Relaxed structures from a DFT study of these cases:
- an O vacancy with 2 N in place of 2 O beside it near the interface of amorphous SiO2 on amorphous InGaZnO4 (model 2)
- an O vacancy near the interface of amorphous SiO2 on amorphous InGaZnO4 (model 2)

They can include metastable forms and reference structures, such as a clean host or a free molecule. Learned potentials proposed many of the starting structures, and made any amorphous part.

A periodic cell (Ga20In20N2O147Si35Zn20, charge +4, net moment 2 μB), relaxed in r2SCAN:
244
Lattice="11 0 0 0 11 0 0 0 26.7144" pbc="T T T"
O 7.093 1.352 0.048
In 8.508 5.721 0.033
O 3.643 8.989 0.142
O 7.383 3.842 0.535
Zn 10.863 3.454 0.635
O 6.826 6.833 0.724
Zn 5.923 0.066 0.803
O 9.735 10.433 0.779
O 6.846 9.397 0.862
Ga 2.65 10.439 1.044
Zn 2.808 7.48 1.205
O 9.864 7.717 1.218
Zn 2.538 2.492 1.686
O 4.075 6.132 1.681
O 4.304 0.05 1.764
O 1.523 9.142 1.77
O 1.204 4.021 2.042
Zn 10.676 0.57 2.064
O 1.655 0.818 2.146
O 9.901 2.41 2.079
O 9.171 5.281 2.063
In 8.586 9.102 2.129
Zn 10.86 6.478 2.271
In 8.088 3.421 2.542
In 5.844 6.551 2.56
O 1.626 6.781 2.92
O 3.63 3.202 3.062
In 2.936 5.151 3.156
O 6.791 1.998 3.343
O 7.565 7.593 3.421
Ga 4.707 10.246 3.426
O 9.201 10.738 3.378
Ga 1.771 8.537 3.562
In 0.186 3.348 3.731
O 6.92 5.014 3.721
O 3.687 8.726 3.659
O 6.523 10.189 3.706
Ga 8.643 5.958 3.799
Zn 4.999 2.328 4.005
Ga 7.67 0.59 4.119
Zn 2.084 0.665 4.081
O 10.201 6.764 4.314
O 9.323 4.025 4.391
O 4.589 6.201 4.406
O 4.008 0.577 4.515
O 1.059 9.94 4.554
O 0.549 1.623 4.792
Zn 6.955 8.626 5.021
Zn 10.237 10.956 5.033
O 1.772 4.603 5.074
Ga 5.895 5.155 5.36
Ga 3.872 7.683 5.395
O 1.949 7.754 5.512
O 8.638 1.184 5.62
O 4.833 3.604 5.686
In 0.451 6.28 5.903
O 5.182 8.978 5.928
O 8.389 9.428 6.021
Ga 2.983 3.64 6.144
In 9.121 3.117 6.287
O 6.806 6.565 6.254
Ga 1.188 9.39 6.416
O 2.747 1.819 6.542
In 4.343 0.061 6.585
O 6.17 0.964 6.719
O 7.261 4.038 6.705
O 0.041 10.844 6.835
Ga 0.929 1.461 6.873
O 0.048 3.072 7.026
O 9.781 5.377 6.983
O 4.138 6.663 6.993
Zn 7.858 0.145 7.17
Zn 5.888 2.755 7.282
O 2.778 9.834 7.252
Ga 7.992 5.663 7.401
O 10.944 8.213 7.405
Zn 5.672 7.778 7.5
Ga 9.123 8.684 7.484
O 3.149 4.08 7.949
O 1.299 6.093 8.088
Zn 0.115 4.558 8.241
Ga 3.173 5.947 8.332
O 8.178 7.331 8.407
O 8.994 2.057 8.669
Zn 2.944 2.277 8.746
O 8.491 10.02 8.675
O 4.204 0.753 8.832
O 1.208 1.425 8.846
O 5.391 8.892 9.01
Ga 0.808 7.685 9.146
O 8.154 4.852 9.249
In 3.415 9.759 9.235
O 6.018 2.963 9.358
Ga 10.622 1.874 9.593
O 2.71 7.704 9.574
Ga 7.878 3.077 9.711
O 4.365 5.854 9.796
O 0.829 9.502 9.813
Zn 10.017 10.121 9.8
Ga 8.87 6.398 9.902
N 10.986 3.778 10.065
Ga 5.12 4.308 10.309
O 10.496 7.064 10.297
In 6.942 8.925 10.339
O 3.668 3.079 10.694
In 4.975 1.258 10.786
O 10.473 0.695 11.044
N 0.664 4.142 11.058
Ga 3.696 7.156 11.132
O 3.394 10.795 11.199
O 7.864 7.032 11.287
O 8.793 9.504 11.309
O 6.3 10.732 11.349
O 7.95 2.419 11.419
In 1.342 10.408 11.621
Ga 2.502 4.071 11.692
O 5.332 7.903 11.815
In 8.33 0.459 11.938
O 5.925 4.665 11.88
O 3.036 5.776 12.239
O 2.709 8.522 12.284
In 9.51 7.927 12.462
In 4.524 9.65 12.683
Zn 6.86 3.243 12.847
Zn 10.968 4.764 12.848
In 6.6 6.322 12.885
O 5.397 1.979 12.968
O 10.85 6.554 13.12
O 0.102 9.325 13.176
Zn 1.452 7.5 13.258
O 1.946 3.819 13.442
O 1.465 0.405 13.575
O 10.121 3.311 13.765
O 8.214 0.137 13.909
O 7.808 4.553 13.912
O 8.07 7.386 13.964
O 4.888 10.734 14.286
Si 5.034 1.312 14.433
In 0.785 2.219 14.365
In 3.22 5.304 14.375
O 5.085 6.391 14.437
Si 0.623 10.255 14.422
Si 9.002 3.945 14.827
O 3.613 1.971 14.957
O 2.019 6.854 15.088
O 10.519 0.203 15.169
Si 8.917 10.715 15.268
Si 8.04 7.877 15.524
O 3.929 8.531 15.522
O 9.07 9.121 15.518
O 1.465 9.397 15.465
O 6.08 1.762 15.596
O 8.497 2.702 15.694
Si 5.121 7.46 15.711
O 9.828 4.956 15.793
O 6.488 8.28 15.776
O 1.458 3.046 16.04
Si 2.408 8.18 15.985
Si 3.012 2.747 16.245
O 3.824 4.239 16.213
O 8.142 0.306 16.536
Si 7.439 1.757 16.478
O 8.407 6.845 16.687
O 4.74 6.558 16.993
Si 9.403 5.67 17.209
O 6.217 4.478 17.436
Si 4.72 5.007 17.424
O 3.191 1.992 17.63
O 2.309 7.998 17.553
O 7.295 2.26 17.996
O 8.671 4.578 18.135
O 10.568 6.319 18.113
O 0.796 0.866 18.434
Si 7.298 3.808 18.468
Si 2.08 1.841 18.818
O 3.994 4.704 18.803
Si 2.535 8.064 19.166
O 1.482 3.274 19.255
O 9.971 9.838 19.257
Si 10.9 0.146 19.605
O 3.005 9.541 19.581
Si 10.861 6.61 19.706
O 3.675 7.075 19.703
O 1.157 7.561 19.814
O 2.981 1.168 19.975
O 6.963 3.936 20.014
Si 3.84 5.559 20.197
O 9.905 1.202 20.356
O 9.69 7.485 20.412
O 0.08 5.179 20.451
Si 1.261 4.079 20.648
Si 9.327 9.055 20.578
Si 2.602 10.728 20.606
O 1.001 10.698 20.717
O 7.732 9.127 20.916
O 2.605 4.916 20.998
O 5.166 5.506 21.077
Si 6.386 4.514 21.41
Si 9.413 0.634 21.809
O 1.028 2.946 21.791
O 9.851 10.024 21.828
O 7.797 0.579 21.965
O 3.232 10.63 22.058
O 5.814 3.251 22.237
O 7.479 5.348 22.216
Si 7.273 10.033 22.21
O 5.682 9.878 22.306
O 10.101 1.539 22.958
Si 4.473 10.62 23.058
Si 0.538 2.267 23.166
O 8.875 7.342 23.321
O 9.722 4.926 23.431
O 5.01 1.068 23.515
Si 8.351 5.808 23.488
Si 5.365 2.624 23.626
O 7.879 9.683 23.692
O 1.445 1.185 24.011
O 3.998 3.325 24.209
O 0.578 3.419 24.294
O 1.028 5.955 24.297
Si 8.927 8.612 24.319
O 3.96 9.874 24.392
Si 10.876 4.838 24.523
O 6.547 2.869 24.732
O 3.298 7.289 24.8
O 10.37 9.139 24.761
O 7.637 5.583 24.899
Si 4.091 8.595 25.344
Si 2.155 6.307 25.392
O 5.664 8.226 25.41
Si 1.274 1.227 25.628
Si 3.544 3.473 25.738
O 8.255 8.129 25.759
O 2.841 4.908 25.966
O 10.349 4.842 26.088
O 10.831 1.746 26.23
O 2.441 2.313 26.285
Si 6.467 2.855 26.344
O 1.603 10.769 26.253
Zn 9.042 0.923 26.525
Si 6.821 8.16 26.493
O 1.409 7.091 26.605
O 4.854 3.091 26.687
In 0.108 8.908 26.654

A periodic cell (Ga20In20N2O147Si35Zn20, charge +2), relaxed in r2SCAN:
244
Lattice="11 0 0 0 11 0 0 0 26.7144" pbc="T T T"
In 8.464 5.737 0.026
In 0.11 8.981 -0.002
O 7.026 1.401 0.119
O 3.645 9.051 0.144
Zn 9.069 1.086 0.169
O 7.297 3.917 0.517
Zn 10.752 3.454 0.659
O 6.802 6.877 0.721
Zn 5.926 0.096 0.893
O 6.888 9.442 0.886
O 9.835 10.475 0.916
Ga 2.633 10.508 1.067
Zn 2.802 7.559 1.235
O 9.883 7.713 1.232
Zn 2.356 2.585 1.724
O 4.075 6.217 1.71
O 4.298 0.053 1.807
O 9.549 2.302 1.754
O 1.549 9.167 1.798
O 1.68 0.839 2.12
O 0.986 4.064 2.127
O 9.107 5.295 2.057
Zn 10.866 6.395 2.227
In 8.638 9.122 2.151
Zn 10.642 0.696 2.374
In 7.988 3.448 2.536
In 5.85 6.625 2.584
O 1.602 6.812 2.928
O 3.523 3.286 3.041
In 2.953 5.249 3.211
O 6.67 2.025 3.333
O 7.577 7.635 3.44
O 9.066 10.745 3.432
Ga 4.627 10.286 3.48
Ga 1.705 8.561 3.598
O 6.862 5.062 3.727
O 3.614 8.77 3.721
Ga 8.61 5.972 3.801
O 6.423 10.208 3.784
Zn 4.891 2.387 3.978
In 0.202 3.547 4.018
Ga 7.554 0.629 4.144
Zn 1.974 0.711 4.119
O 0.242 1.536 4.3
O 10.215 6.684 4.319
O 9.21 4.027 4.381
O 4.573 6.267 4.434
O 3.898 0.639 4.533
O 0.953 9.955 4.592
O 1.754 4.675 5.102
Zn 6.979 8.685 5.08
Zn 10.059 10.951 5.149
Ga 5.872 5.218 5.407
Ga 3.833 7.741 5.429
O 1.905 7.787 5.546
O 8.532 1.262 5.593
O 4.725 3.633 5.65
In 0.362 6.379 6.015
O 5.131 9.047 5.965
O 8.492 9.481 5.991
Ga 2.907 3.625 6.16
O 6.812 6.717 6.232
In 8.941 3.206 6.33
Ga 1.142 9.456 6.432
O 2.535 1.819 6.514
In 4.283 0.112 6.583
O 6.096 1.026 6.727
O 0.029 3.155 6.738
O 7.065 4.229 6.679
O 0.019 10.938 6.905
O 9.665 5.419 7.046
O 4.135 6.679 6.996
Ga 0.794 1.548 7.176
Zn 7.877 0.444 7.329
Zn 5.82 2.823 7.257
O 2.733 9.864 7.261
O 10.916 8.279 7.436
Ga 7.898 5.825 7.523
Zn 5.659 7.832 7.495
Ga 9.062 8.76 7.532
O 3.109 4.088 7.948
O 1.263 6.086 8.067
O 8.643 2.142 8.235
Zn 0.077 4.462 8.213
Ga 3.15 5.957 8.318
O 8.079 7.492 8.5
O 8.534 10.155 8.696
O 4.121 0.774 8.802
Zn 2.951 2.348 8.852
O 1.085 1.778 9.03
O 5.388 8.882 9.048
Ga 0.81 7.707 9.138
O 7.908 4.895 9.232
In 3.44 9.745 9.213
O 5.935 2.922 9.383
O 2.719 7.684 9.546
Ga 7.846 3.054 9.568
O 4.397 5.829 9.757
O 0.901 9.576 9.804
Zn 10.112 10.307 9.756
N 10.443 4.163 10.052
In 7.139 8.752 10.143
Ga 9.268 5.783 10.161
Ga 10.865 2.267 10.309
O 10.54 7.125 10.306
Ga 5.109 4.289 10.357
In 5.04 1.249 10.718
O 3.636 3.089 10.7
Ga 3.799 7.134 11.069
O 10.425 0.716 11.163
N 0.51 3.88 11.154
O 6.337 10.649 11.25
O 3.495 10.767 11.178
O 7.936 2.329 11.276
O 8.141 6.673 11.348
O 8.83 9.417 11.261
Ga 2.345 4.129 11.537
O 5.491 7.794 11.737
In 1.512 10.216 11.681
In 8.297 0.361 11.909
O 5.828 4.599 11.985
O 2.982 5.81 12.153
O 2.845 8.487 12.262
In 9.616 7.844 12.377
In 4.767 9.614 12.535
Zn 6.935 3.178 12.77
Zn 10.909 4.691 12.809
In 6.737 6.235 12.854
O 5.515 1.872 12.966
O 10.925 6.478 13.147
Zn 1.595 7.316 13.142
O 0.172 9.245 13.144
O 2.137 3.717 13.354
O 1.552 0.301 13.575
O 10.196 3.203 13.826
O 8.246 0.048 13.899
O 7.904 4.448 13.875
O 8.157 7.339 13.951
In 0.949 2.178 14.237
In 3.375 5.193 14.237
O 4.958 10.624 14.23
Si 5.115 1.197 14.415
O 5.173 6.352 14.387
Si 0.674 10.163 14.406
Si 9.068 3.85 14.843
O 3.692 1.852 14.949
O 2.16 6.737 15.008
O 10.573 0.111 15.14
Si 8.978 10.637 15.249
O 1.5 9.277 15.442
Si 8.097 7.816 15.502
O 3.99 8.473 15.54
O 9.131 9.052 15.543
O 6.125 1.627 15.623
O 8.505 2.654 15.732
Si 5.187 7.407 15.67
O 6.547 8.24 15.745
O 9.859 4.884 15.818
Si 2.467 8.064 15.922
O 1.534 2.962 15.974
Si 3.083 2.676 16.201
O 3.912 4.159 16.152
O 8.227 0.236 16.535
Si 7.486 1.665 16.495
O 8.412 6.77 16.678
O 4.849 6.482 16.95
Si 9.412 5.607 17.214
Si 4.77 4.936 17.376
O 6.247 4.363 17.458
O 2.329 7.856 17.493
O 3.236 1.972 17.62
O 7.346 2.161 18.022
O 10.56 6.283 18.122
O 8.694 4.515 18.157
O 0.82 0.853 18.408
Si 7.337 3.713 18.487
O 3.994 4.688 18.742
Si 2.11 1.823 18.791
Si 2.556 8.02 19.092
O 1.514 3.253 19.242
O 9.976 9.828 19.247
O 3.01 9.52 19.457
Si 10.926 0.127 19.576
Si 10.885 6.595 19.701
O 3.707 7.067 19.67
O 1.185 7.544 19.775
O 3.001 1.133 19.95
O 7.008 3.841 20.038
Si 3.881 5.543 20.136
O 9.955 1.197 20.337
O 9.733 7.483 20.425
O 0.129 5.169 20.451
Si 2.631 10.672 20.536
Si 1.31 4.066 20.636
Si 9.359 9.053 20.587
O 1.032 10.641 20.664
O 7.768 9.127 20.937
O 2.663 4.902 20.962
O 5.231 5.501 20.977
Si 6.418 4.499 21.397
Si 9.462 0.645 21.798
O 1.089 2.942 21.782
O 9.896 10.034 21.82
O 7.844 0.59 21.944
O 3.274 10.515 21.974
O 7.509 5.354 22.184
Si 7.321 10.051 22.228
O 5.787 3.299 22.263
O 5.731 9.903 22.328
O 10.144 1.568 22.927
Si 4.472 10.617 23.026
Si 0.575 2.297 23.171
O 8.858 7.371 23.315
O 4.922 1.108 23.426
O 9.738 4.971 23.422
Si 8.355 5.83 23.476
Si 5.312 2.646 23.635
O 7.936 9.719 23.701
O 1.477 1.223 24.018
O 3.956 3.356 24.224
O 0.602 3.479 24.262
O 1.028 6.006 24.321
Si 8.952 8.623 24.342
O 3.951 9.892 24.363
Si 10.88 4.879 24.531
O 6.488 2.841 24.747
O 3.313 7.32 24.827
O 10.406 9.095 24.784
O 7.621 5.593 24.869
Si 2.152 6.357 25.423
O 5.676 8.309 25.422
Si 4.093 8.643 25.359
Si 1.269 1.255 25.642
Si 3.51 3.507 25.762
O 8.254 8.141 25.765
O 2.824 4.95 25.991
O 10.325 4.875 26.082
O 10.843 1.798 26.19
O 1.619 10.79 26.237
O 2.416 2.356 26.302
Si 6.415 2.873 26.366
Si 6.828 8.217 26.514
O 1.414 7.14 26.631
O 4.812 3.136 26.702

A periodic cell (Ga20In20N2O147Si35Zn20, charge +3, net moment 1 μB), relaxed in r2SCAN:
244
Lattice="11 0 0 0 11 0 0 0 26.7144" pbc="T T T"
In 8.514 5.738 0.034
Zn 9.114 1.085 0.148
O 7.07 1.413 0.125
O 3.687 9.004 0.141
O 7.331 3.919 0.535
Zn 10.834 3.444 0.615
O 6.837 6.862 0.728
Zn 5.959 0.086 0.835
O 6.896 9.423 0.881
O 9.856 10.466 0.914
Ga 2.683 10.46 1.033
Zn 2.831 7.504 1.198
O 9.896 7.712 1.222
Zn 2.478 2.524 1.683
O 4.093 6.156 1.692
O 4.345 0.026 1.78
O 9.638 2.299 1.754
O 1.595 9.128 1.778
O 1.744 0.8 2.095
O 1.108 4.012 2.071
O 9.171 5.278 2.062
In 8.643 9.112 2.14
Zn 10.88 6.435 2.242
Zn 10.719 0.662 2.312
In 8.047 3.411 2.522
In 5.866 6.568 2.568
O 1.626 6.767 2.935
O 3.569 3.211 3.088
In 2.968 5.18 3.172
O 6.75 2 3.381
O 7.584 7.591 3.433
Ga 4.689 10.228 3.435
O 9.124 10.718 3.441
Ga 1.794 8.524 3.566
O 6.908 5.006 3.715
O 3.705 8.693 3.696
Ga 8.639 5.942 3.789
O 6.481 10.171 3.777
In 0.253 3.494 3.904
Zn 4.953 2.314 3.997
Zn 2.065 0.674 4.077
Ga 7.616 0.584 4.157
O 0.322 1.5 4.279
O 10.211 6.7 4.335
O 9.287 3.968 4.358
O 4.592 6.175 4.428
O 3.984 0.561 4.52
O 1.07 9.916 4.567
Zn 6.951 8.613 5.043
O 1.78 4.611 5.086
Zn 10.18 10.961 5.07
Ga 5.901 5.115 5.373
Ga 3.886 7.651 5.43
O 1.968 7.731 5.542
O 8.576 1.18 5.666
O 4.79 3.573 5.713
In 0.422 6.315 5.969
O 5.168 8.953 5.989
O 8.381 9.449 6.027
Ga 2.943 3.566 6.149
O 6.809 6.561 6.238
In 9.101 3.1 6.301
O 2.644 1.737 6.45
Ga 1.203 9.375 6.405
In 4.298 0.043 6.592
O 7.223 4.041 6.665
O 6.11 0.945 6.79
O 0.13 3.014 6.767
O 0.041 10.838 6.822
O 9.786 5.272 6.985
O 4.159 6.613 7.03
Ga 0.928 1.395 7.097
Zn 7.821 0.168 7.219
Zn 5.875 2.752 7.312
O 2.748 9.838 7.304
Ga 8.001 5.653 7.382
O 10.938 8.211 7.387
Zn 5.69 7.747 7.534
Ga 9.124 8.706 7.476
O 3.031 4.026 7.952
O 1.289 6.104 8.082
Zn 0.243 4.414 8.184
Ga 3.146 5.902 8.333
O 8.206 7.333 8.351
O 8.971 2.093 8.6
O 8.485 10.02 8.685
O 4.114 0.752 8.914
Zn 2.91 2.3 8.904
O 1.136 1.478 8.957
O 5.38 8.838 9.063
O 8.047 4.91 9.229
Ga 0.786 7.683 9.155
In 3.431 9.744 9.286
O 6.023 2.984 9.352
O 2.683 7.717 9.607
Ga 10.525 1.984 9.726
Ga 7.886 3.121 9.696
O 4.275 5.795 9.839
O 0.804 9.518 9.789
Zn 9.997 10.153 9.829
Ga 8.837 6.423 9.879
N 10.878 3.829 9.976
Ga 5.112 4.274 10.333
O 10.453 7.108 10.306
In 6.962 9.066 10.327
O 3.659 3.067 10.716
In 4.906 1.218 10.903
O 10.45 0.707 11.084
N 0.583 4.081 11.078
Ga 3.646 7.138 11.137
O 6.496 10.956 11.129
O 7.79 7.096 11.232
O 8.79 9.544 11.341
O 3.414 10.684 11.32
O 8.096 2.555 11.427
Ga 2.388 4.142 11.587
In 1.297 10.321 11.643
O 5.887 4.665 11.914
O 5.187 7.93 11.921
In 8.37 0.546 11.967
O 2.911 5.835 12.275
O 2.481 8.473 12.346
In 9.462 7.935 12.456
Zn 10.6 4.655 12.61
Zn 6.917 3.274 12.843
In 6.55 6.371 12.82
O 5.466 1.987 13.017
In 4.198 9.469 13.003
O 10.668 6.428 13.117
Zn 1.37 7.177 13.194
O 10.964 9.335 13.169
O 2.218 3.63 13.359
O 1.475 0.309 13.592
O 10.167 3.234 13.837
O 8.229 0.248 13.949
O 7.93 4.557 13.877
O 7.988 7.412 13.939
In 0.921 2.222 14.244
In 3.264 5.148 14.347
O 5.106 10.679 14.254
O 5.105 6.271 14.427
Si 0.564 10.191 14.417
Si 5.126 1.26 14.455
Si 9.066 3.932 14.861
O 3.662 1.789 15
O 2.008 6.686 15.075
O 10.527 0.145 15.225
O 3.88 8.427 15.337
Si 8.914 10.739 15.289
O 1.414 9.257 15.396
Si 7.983 7.869 15.508
O 8.975 9.134 15.51
O 6.108 1.745 15.655
Si 5.086 7.366 15.662
O 8.487 2.76 15.772
O 9.884 4.955 15.821
O 6.421 8.22 15.799
Si 2.365 8.055 15.903
O 1.535 2.991 15.98
Si 3.066 2.641 16.24
O 3.91 4.116 16.204
Si 7.466 1.775 16.534
O 8.181 0.332 16.587
O 8.398 6.831 16.651
O 4.643 6.502 16.944
Si 9.416 5.688 17.202
Si 4.728 4.956 17.411
O 6.258 4.538 17.463
O 2.361 7.983 17.484
O 3.206 1.935 17.653
O 7.295 2.289 18.047
O 10.565 6.373 18.099
O 8.703 4.607 18.16
O 0.801 0.856 18.438
Si 7.328 3.845 18.494
Si 2.084 1.825 18.83
O 4.011 4.663 18.798
Si 2.568 8.059 19.101
O 1.5 3.27 19.242
O 9.954 9.838 19.261
O 3.042 9.537 19.517
Si 10.911 0.126 19.603
O 3.699 7.06 19.639
Si 10.884 6.632 19.689
O 1.189 7.576 19.759
O 2.967 1.157 20.006
O 6.995 3.974 20.039
Si 3.858 5.554 20.171
O 9.949 1.2 20.367
O 0.106 5.193 20.416
O 9.733 7.496 20.436
Si 1.278 4.086 20.63
Si 9.345 9.06 20.601
Si 2.618 10.686 20.583
O 1.019 10.62 20.682
O 7.754 9.127 20.946
O 2.619 4.931 20.977
O 5.175 5.531 21.062
Si 6.404 4.558 21.426
Si 9.45 0.646 21.824
O 1.046 2.961 21.774
O 9.88 10.034 21.84
O 7.833 0.592 21.968
O 3.251 10.551 22.03
O 7.487 5.415 22.217
Si 7.306 10.051 22.233
O 5.837 3.301 22.259
O 5.715 9.905 22.318
O 10.14 1.56 22.958
Si 4.481 10.631 23.045
Si 0.573 2.296 23.167
O 8.908 7.377 23.335
O 9.736 4.957 23.421
O 4.964 1.111 23.451
Si 8.371 5.847 23.493
Si 5.359 2.652 23.631
O 7.911 9.705 23.711
O 1.5 1.223 23.994
O 4.002 3.369 24.21
O 0.615 3.471 24.266
O 1.037 6.002 24.291
Si 8.964 8.642 24.343
O 3.991 9.899 24.392
Si 10.893 4.874 24.515
O 6.528 2.855 24.752
O 3.328 7.312 24.798
O 10.409 9.151 24.783
O 7.649 5.61 24.894
Si 4.126 8.618 25.343
Si 2.165 6.348 25.388
O 5.703 8.263 25.411
Si 1.314 1.234 25.617
Si 3.542 3.509 25.741
O 8.285 8.148 25.776
O 2.834 4.942 25.968
O 10.36 4.872 26.077
O 10.893 1.773 26.187
O 1.66 10.767 26.215
O 2.467 2.334 26.278
Si 6.448 2.886 26.367
Si 6.851 8.194 26.507
O 1.429 7.13 26.603
O 4.841 3.148 26.699
In 0.132 8.971 26.691

A periodic cell (Ga20In20N2O147Si35Zn20, charge +1, net moment 1 μB), relaxed in r2SCAN:
244
Lattice="11 0 0 0 11 0 0 0 26.7144" pbc="T T T"
In 0.092 8.971 0.004
O 7.034 1.407 0.122
In 8.47 5.747 0.057
O 3.62 9.025 0.134
Zn 9.081 1.084 0.192
O 7.299 3.918 0.537
Zn 10.776 3.452 0.652
O 6.779 6.87 0.719
Zn 5.938 0.109 0.91
O 6.877 9.439 0.885
O 9.83 10.464 0.927
Ga 2.626 10.478 1.077
Zn 2.788 7.526 1.231
O 9.848 7.7 1.228
Zn 2.405 2.53 1.736
O 4.07 6.188 1.696
O 4.301 0.02 1.798
O 9.579 2.302 1.764
O 1.536 9.136 1.796
O 1.69 0.806 2.139
O 1.045 4.019 2.09
O 9.13 5.271 2.073
In 8.614 9.123 2.173
Zn 10.841 6.431 2.271
Zn 10.651 0.676 2.403
In 7.998 3.416 2.558
In 5.841 6.592 2.588
O 1.604 6.783 2.917
O 3.583 3.26 3.022
In 2.954 5.207 3.195
O 6.694 1.986 3.354
O 7.576 7.597 3.436
O 9.072 10.741 3.442
Ga 4.647 10.246 3.472
Ga 1.725 8.533 3.602
O 6.873 5.028 3.721
O 3.637 8.723 3.694
Ga 8.614 5.942 3.817
O 6.449 10.175 3.767
In 0.209 3.526 3.949
Zn 4.911 2.347 4.012
Ga 7.557 0.601 4.212
Zn 1.993 0.705 4.167
O 0.252 1.529 4.312
O 10.22 6.648 4.343
O 9.235 3.987 4.399
O 4.578 6.218 4.425
O 3.931 0.595 4.522
O 0.984 9.932 4.591
O 1.755 4.626 5.084
Zn 6.977 8.645 5.079
Zn 10.081 10.896 5.156
Ga 5.873 5.157 5.399
Ga 3.846 7.694 5.421
O 1.923 7.746 5.53
O 8.586 1.209 5.638
O 4.742 3.595 5.666
O 5.149 8.993 5.948
O 8.54 9.386 5.934
In 0.398 6.302 6.035
Ga 2.907 3.583 6.165
O 6.799 6.66 6.245
O 2.557 1.764 6.441
In 9.059 3.14 6.365
Ga 1.172 9.416 6.432
In 4.318 0.083 6.585
O 6.145 0.993 6.633
O 7.136 4.154 6.627
O 0.102 3.118 6.92
O 0.042 10.893 6.899
O 4.126 6.637 6.994
O 9.726 5.337 7.069
Ga 0.863 1.48 7.211
Zn 5.878 2.773 7.274
O 2.761 9.841 7.257
Zn 7.883 0.453 7.386
Ga 7.936 5.72 7.421
O 10.944 8.228 7.407
Zn 5.634 7.789 7.51
Ga 9.107 8.743 7.499
O 3.124 4.053 7.943
O 1.264 6.043 8.107
O 8.697 2.11 8.285
Ga 3.152 5.921 8.335
Zn 0.057 4.456 8.419
O 8.195 7.382 8.462
O 8.507 10.089 8.672
O 4.224 0.768 8.784
Zn 3.042 2.338 8.879
O 1.261 1.558 9.044
O 5.401 8.887 9.024
Ga 0.825 7.702 9.133
O 8.028 4.888 9.244
In 3.437 9.773 9.232
O 6.061 2.959 9.317
O 2.723 7.689 9.536
Ga 7.962 3.051 9.639
O 4.388 5.836 9.774
O 0.872 9.541 9.778
Zn 10.07 10.246 9.778
Ga 8.938 6.339 9.905
Ga 0.065 2.096 10.309
N 10.584 3.946 10.285
Ga 5.237 4.325 10.275
O 10.527 7.105 10.283
In 7.029 8.879 10.276
O 3.809 3.093 10.652
In 5.076 1.268 10.763
Ga 3.734 7.164 11.086
O 10.494 0.619 11.202
O 3.468 10.805 11.182
O 7.923 2.345 11.347
N 0.856 3.507 11.344
O 7.939 6.986 11.304
O 8.846 9.484 11.278
O 6.337 10.672 11.319
Ga 2.59 4.1 11.626
In 1.439 10.253 11.665
O 5.375 7.849 11.79
O 5.909 4.663 11.919
In 8.32 0.404 11.984
Zn 10.515 4.744 12.166
O 2.922 5.867 12.178
O 2.734 8.521 12.276
In 9.555 7.933 12.475
In 4.626 9.645 12.608
Zn 6.904 3.237 12.822
In 6.666 6.317 12.876
O 5.53 1.893 13.01
O 10.803 6.395 12.986
Zn 1.46 7.299 13.116
O 0.164 9.251 13.233
O 2.679 3.588 13.39
O 1.479 0.411 13.52
O 10.139 3.404 13.649
In 0.965 2.446 13.846
O 7.84 4.553 13.915
O 8.244 10.961 13.939
O 8.097 7.404 13.996
In 3.346 5.299 14.308
O 5.102 10.607 14.271
O 5.156 6.407 14.432
Si 0.682 10.277 14.42
Si 5.168 1.191 14.456
Si 9.088 3.951 14.783
O 3.733 1.713 15.034
O 2.079 6.843 15.005
O 10.553 0.122 15.194
Si 8.994 10.63 15.302
O 1.568 9.435 15.456
O 6.194 1.688 15.621
Si 8.06 7.838 15.567
O 3.98 8.505 15.595
O 8.578 2.701 15.661
O 1.472 2.94 15.744
Si 5.158 7.425 15.739
O 9.109 9.049 15.651
O 9.875 4.936 15.816
Si 2.433 8.157 15.929
O 6.518 8.243 15.866
Si 2.989 2.643 16.105
O 3.852 4.131 16.155
Si 7.564 1.735 16.465
O 8.261 0.29 16.566
O 8.386 6.767 16.714
O 4.754 6.452 16.968
Si 9.417 5.625 17.217
Si 4.711 4.893 17.374
O 6.215 4.385 17.468
O 2.266 7.922 17.502
O 3.06 2.014 17.569
O 7.405 2.22 17.997
O 10.564 6.298 18.135
O 8.687 4.556 18.176
O 0.71 0.864 18.407
Si 7.328 3.755 18.482
Si 1.994 1.844 18.763
O 3.961 4.637 18.759
Si 2.521 8.029 19.1
O 1.401 3.266 19.245
O 9.905 9.829 19.263
O 3.006 9.51 19.509
Si 10.856 0.126 19.585
O 3.657 7.034 19.645
Si 10.858 6.608 19.715
O 1.153 7.564 19.804
O 2.917 1.152 19.901
O 6.987 3.864 20.037
Si 3.837 5.516 20.132
O 9.901 1.191 20.37
O 9.692 7.483 20.434
O 0.084 5.19 20.487
Si 2.585 10.7 20.527
Si 1.249 4.067 20.646
Si 9.31 9.047 20.602
O 0.986 10.63 20.649
O 2.616 4.884 20.964
O 5.179 5.482 20.995
O 7.72 9.118 20.956
Si 6.384 4.495 21.401
Si 9.42 0.632 21.828
O 1.036 2.934 21.788
O 9.854 10.022 21.839
O 7.802 0.58 21.975
O 3.239 10.619 21.972
O 7.459 5.352 22.212
Si 7.272 10.041 22.245
O 5.778 3.271 22.259
O 5.68 9.9 22.326
O 10.112 1.548 22.959
Si 4.433 10.63 23.033
Si 0.544 2.284 23.183
O 8.835 7.362 23.322
O 9.713 4.962 23.423
O 4.932 1.091 23.486
Si 8.329 5.821 23.492
Si 5.318 2.64 23.648
O 7.889 9.699 23.714
O 1.461 1.214 24.018
O 3.96 3.356 24.224
O 0.578 3.469 24.266
O 1.013 5.993 24.308
Si 8.925 8.616 24.348
O 3.896 9.861 24.339
Si 10.859 4.873 24.53
O 6.496 2.855 24.753
O 3.31 7.292 24.818
O 10.378 9.096 24.788
O 7.617 5.589 24.897
Si 2.137 6.341 25.413
O 5.66 8.319 25.417
Si 4.072 8.627 25.35
Si 1.27 1.24 25.646
Si 3.507 3.497 25.762
O 8.233 8.133 25.77
O 2.802 4.932 25.982
O 10.315 4.871 26.081
O 10.847 1.789 26.191
O 1.612 10.775 26.242
O 2.429 2.331 26.292
Si 6.421 2.882 26.375
Si 6.807 8.214 26.518
O 1.399 7.132 26.614
O 4.814 3.138 26.699
